Relaxed structures: β-In0.25Ga1.75O3/β-Ga2O3 on β-Al0.5In0.5GaO3(001)

Each layer is strained to the substrate's lattice, and an alloy is one ordered cell. In a superlattice, the layers' middles were held while the interfaces relaxed.

A superlattice of the two layers (Ga38In2O60), relaxed in r2SCAN:
100
Lattice="12.506 0 0 0 3.1 0 5.6063 0 28.1716" pbc="T T T"
O 1.868 0 0.599
O 8.073 1.55 0.601
Ga 4.852 1.55 1.139
Ga 11.132 0 1.181
O 5.837 0 1.415
O 12.114 1.55 1.451
Ga 7.782 0 1.75
Ga 1.551 1.55 1.743
O 9.709 0 2.409
O 3.464 1.55 2.408
O 1.389 0 3.158
O 7.636 1.55 3.155
Ga 3.306 0 3.827
Ga 9.557 1.55 3.828
O 5.252 0 4.121
O 11.5 1.55 4.127
Ga 12.484 0 4.402
Ga 6.231 1.55 4.402
O 9.252 0 4.972
O 2.999 1.55 4.972
O 12.951 0 6.178
O 6.698 1.55 6.178
Ga 9.719 0 6.748
Ga 3.466 1.55 6.748
O 4.448 0 7.019
O 10.701 1.55 7.019
Ga 6.392 0 7.321
Ga 12.645 1.55 7.321
O 8.31 0 7.991
O 2.057 1.55 7.991
O 12.488 0 8.734
O 6.235 1.55 8.734
Ga 1.9 0 9.404
Ga 8.153 1.55 9.404
O 3.844 0 9.705
O 10.097 1.55 9.705
Ga 11.079 0 9.985
Ga 4.83 1.55 9.99
O 7.851 0 10.555
O 14.108 1.55 10.551
O 11.536 0 11.762
O 5.314 1.55 11.764
Ga 8.31 0 12.341
Ga 14.58 1.55 12.328
O 3.062 0 12.608
O 9.288 1.55 12.611
Ga 5.019 0 12.921
Ga 11.228 1.55 12.91
O 6.925 0 13.616
O 13.162 1.55 13.563
O 11.078 0 14.318
O 4.861 1.55 14.327
Ga 12.993 0 14.97
Ga 6.783 1.55 15.051
O 14.932 0 15.289
O 8.736 1.55 15.345
Ga 3.422 1.55 15.531
Ga 9.716 0 15.626
O 12.645 1.55 16.104
O 6.518 0 16.21
O 4.018 1.55 17.25
O 10.192 0 17.412
Ga 13.045 1.55 17.891
Ga 6.983 0 18.003
O 14.005 0 18.166
O 7.96 1.55 18.278
In 16.112 0 18.586
Ga 9.865 1.55 18.581
O 11.75 1.55 19.242
O 5.677 0 19.356
O 9.713 0 19.998
O 16.015 1.55 20.115
Ga 11.614 0 20.646
Ga 5.486 1.55 20.777
O 13.561 0 20.942
O 7.416 1.55 21.063
Ga 14.532 1.55 21.248
Ga 8.386 0 21.329
O 11.292 1.55 21.791
O 5.189 0 21.92
O 15.149 1.55 22.949
O 8.854 0 23.114
Ga 11.685 1.55 23.583
Ga 5.633 0 23.711
O 12.645 0 23.859
O 6.609 1.55 23.981
In 14.739 0 24.282
Ga 8.523 1.55 24.278
O 16.815 0 25.031
O 10.405 1.55 24.95
O 8.377 0 25.706
O 14.648 1.55 25.825
Ga 10.287 0 26.363
Ga 16.62 1.55 26.438
O 12.24 0 26.658
O 6.04 1.55 26.731
Ga 7.013 0 26.99
Ga 13.195 1.55 27.008
O 10.006 1.55 27.524
O 16.297 0 27.572
